Relaxed point defects in V12Al3C8 (P63/mcm)

Each is one defect in a periodic cell, named by the atoms that it adds and removes. Nearby atoms may have rearranged, and its site needn't be the most stable one. Unless it was free, the lattice is the bulk crystal's, which may come from another functional.

One interstitial Cu atom (Al18C48CuV72), relaxed in PBEsol with the lattice free:
139
Lattice="-0.0014 -8.7044 0 7.5389 -4.3509 0 0 0 22.4621" pbc="T T T"
V 6.646 -11.51 1.211
V 4.14 -10.247 1.208
V 1.79 -8.697 1.187
V 6.805 -8.708 1.208
V 4.135 -7.16 1.211
V 1.623 -5.891 1.21
V 6.639 -5.898 1.187
V 4.292 -4.351 1.21
V 1.631 -2.823 1.178
C 0.835 -1.444 2.302
C 5.862 -10.151 2.375
C 3.362 -8.704 2.366
C 0.834 -7.251 2.367
C 5.859 -7.263 2.366
C 3.35 -5.801 2.381
C 0.84 -4.357 2.366
C 5.864 -4.347 2.367
C 3.355 -2.905 2.366
V 5.032 -8.713 3.431
V 2.51 -4.346 3.408
V 0.022 -2.867 3.424
V 2.473 -1.451 3.424
V 0.016 -0.026 3.36
V 5.028 -11.596 3.502
V 7.53 -10.152 3.502
V 2.509 -7.263 3.483
V 5.037 -5.804 3.483
Al 6.92 -11.984 5.604
Al 3.745 -10.143 5.604
Cu 5.859 -10.146 5.604
Al 1.657 -8.719 5.604
Al 6.914 -8.314 5.604
Al 4.19 -7.254 5.604
Al 1.707 -5.791 5.604
Al 6.724 -5.793 5.604
Al 4.163 -4.373 5.604
Al 1.688 -2.922 5.604
V 5.028 -11.596 7.706
V 7.53 -10.152 7.706
V 2.509 -7.263 7.726
V 5.037 -5.804 7.726
V 5.032 -8.713 7.777
V 2.51 -4.346 7.8
V 0.022 -2.867 7.784
V 2.473 -1.451 7.784
V 0.016 -0.026 7.848
C 5.862 -10.151 8.834
C 3.362 -8.704 8.842
C 0.834 -7.251 8.841
C 5.859 -7.263 8.842
C 3.35 -5.801 8.827
C 0.84 -4.357 8.842
C 5.864 -4.347 8.841
C 3.355 -2.905 8.842
C 0.835 -1.444 8.906
V 6.646 -11.51 9.997
V 4.14 -10.247 10
V 1.79 -8.697 10.021
V 6.805 -8.708 10
V 4.135 -7.16 9.997
V 1.623 -5.891 9.998
V 6.639 -5.898 10.021
V 4.292 -4.351 9.998
V 1.631 -2.823 10.03
C 2.519 -10.154 11.235
C 7.535 -7.258 11.235
C 2.517 -7.247 11.231
C 0.001 -5.804 11.226
C 5.019 -5.802 11.231
C 5.028 -2.902 11.226
V 5.917 -10.247 12.452
V 3.247 -8.702 12.455
V 0.892 -7.161 12.452
V 5.915 -7.162 12.455
V 3.403 -5.892 12.453
V 0.733 -4.354 12.454
V 5.758 -4.352 12.452
V 3.406 -2.811 12.454
V 0.892 -1.543 12.458
C 6.704 -11.609 13.612
C 4.192 -10.151 13.614
C 1.672 -8.704 13.614
C 6.697 -8.705 13.614
C 4.19 -7.255 13.615
C 1.677 -5.8 13.615
C 6.704 -5.799 13.614
C 4.186 -4.351 13.615
C 1.679 -2.906 13.616
V 0.001 0 14.65
V 5.027 -11.605 14.721
V 5.026 -8.704 14.65
V 2.513 -7.253 14.722
V 0 -5.804 14.721
V 5.027 -5.802 14.722
V 2.514 -4.353 14.65
V 0.001 -2.903 14.722
V 2.515 -1.451 14.722
Al 5.854 -10.137 16.835
Al 3.371 -8.704 16.835
Al 0.827 -7.272 16.835
Al 5.854 -7.271 16.835
Al 3.341 -5.785 16.835
Al 0.859 -4.353 16.835
Al 5.886 -4.351 16.835
Al 3.342 -2.92 16.835
Al 0.829 -1.434 16.835
V 5.027 -11.605 18.949
V 2.513 -7.253 18.949
V 0 -5.804 18.949
V 5.027 -5.802 18.949
V 0.001 -2.903 18.948
V 2.515 -1.451 18.948
V 5.026 -8.704 19.02
V 2.514 -4.353 19.02
V 0.001 0 19.021
C 6.704 -11.609 20.059
C 4.192 -10.151 20.056
C 1.672 -8.704 20.056
C 6.697 -8.705 20.056
C 4.19 -7.255 20.055
C 1.677 -5.8 20.056
C 6.704 -5.799 20.056
C 4.186 -4.351 20.056
C 1.679 -2.906 20.055
V 5.917 -10.247 21.219
V 3.247 -8.702 21.215
V 0.892 -7.161 21.218
V 5.915 -7.162 21.215
V 3.403 -5.892 21.217
V 0.733 -4.354 21.216
V 5.758 -4.352 21.218
V 3.406 -2.811 21.216
V 0.892 -1.543 21.213
C 2.519 -10.154 22.435
C 7.535 -7.258 22.435
C 2.517 -7.247 22.439
C 0.001 -5.804 22.445
C 5.019 -5.802 22.439
C 5.028 -2.902 22.445
